Relaxed surfaces of CaRh6GeP3 (P-6m2)

Miller indices refer to the conventional cell with roughly a = 7.0 Å, c = 3.7 Å. A slab's termination, or an adsorbate's site, needn't be the most stable one. Unless it was free, the lattice is the bulk crystal's, which may come from another functional.

A (0001) slab (2 Ca, 2 Ge, 6 P and 12 Rh atoms), relaxed in RPBE with the first 11 atoms held:
22
Lattice="7.1481 0 0 -3.574 6.1904 0 0 0 20.6068" pbc="T T F"
P 2.074 1.197 6.334
P 5.074 1.197 6.334
Rh 0 2.253 6.326
P 3.574 3.796 6.334
Rh -1.623 5.064 6.326
Rh 1.623 5.064 6.326
Ca 0 0 8.122
Rh 3.574 0.477 8.122
Rh 2.2 2.857 8.122
Rh 4.948 2.857 8.122
Ge 0 4.127 8.122
P 2.023 1.168 10.017
P 5.125 1.168 10.017
Rh 0 2.384 9.992
P 3.574 3.854 10.017
Rh -1.51 4.999 9.992
Rh 1.51 4.999 9.992
Rh 3.574 0.482 11.618
Rh 2.204 2.854 11.618
Rh 4.944 2.854 11.618
Ge 0 4.127 11.885
Ca 0 0 11.951

A (0001) slab (2 Ca, 2 Ge, 6 P and 12 Rh atoms), relaxed in RPBE with the first 11 atoms held:
22
Lattice="7.1481 0 0 -3.574 6.1904 0 0 0 20.6068" pbc="T T F"
Ca 0 0 6.186
Ge 0 4.127 6.221
Rh 3.574 0.486 6.504
Rh 2.208 2.852 6.504
Rh 4.941 2.852 6.504
P 2.037 1.176 8.122
P 5.111 1.176 8.122
Rh 0 2.399 8.122
P 3.574 3.838 8.122
Rh -1.496 4.991 8.122
Rh 1.496 4.991 8.122
Ca 0 0 9.928
Rh 3.574 0.463 9.981
Rh 2.188 2.864 9.981
Rh 4.96 2.864 9.981
Ge 0 4.127 10.151
P 2.102 1.214 11.771
P 5.046 1.214 11.771
Rh 0 2.191 11.809
P 3.574 3.763 11.771
Rh -1.677 5.095 11.809
Rh 1.677 5.095 11.809

A (0001) slab with CO added as an adsorbate (1 C, 2 Ca, 2 Ge, 1 O, 6 P and 12 Rh atoms), relaxed in RPBE with the first 11 atoms held:
24
Lattice="7.1481 0 0 -3.574 6.1904 0 0 0 20.6068" pbc="T T F"
P 2.074 1.197 6.334
P 5.074 1.197 6.334
Rh 0 2.253 6.326
P 3.574 3.796 6.334
Rh -1.623 5.064 6.326
Rh 1.623 5.064 6.326
Ca 0 0 8.122
Rh 3.574 0.477 8.122
Rh 2.2 2.857 8.122
Rh 4.948 2.857 8.122
Ge 0 4.127 8.122
P 1.982 1.144 9.991
P 5.164 1.145 9.993
Rh 0 2.398 10.01
P 3.574 3.902 9.991
Rh -1.497 4.991 10.009
Rh 1.497 4.991 10.01
Rh 3.574 0.497 11.649
Rh 2.217 2.847 11.649
Rh 4.931 2.847 11.649
Ge 0.001 4.126 11.936
Ca -3.572 6.189 11.995
C 3.569 2.066 13.074
O 3.572 2.065 14.276
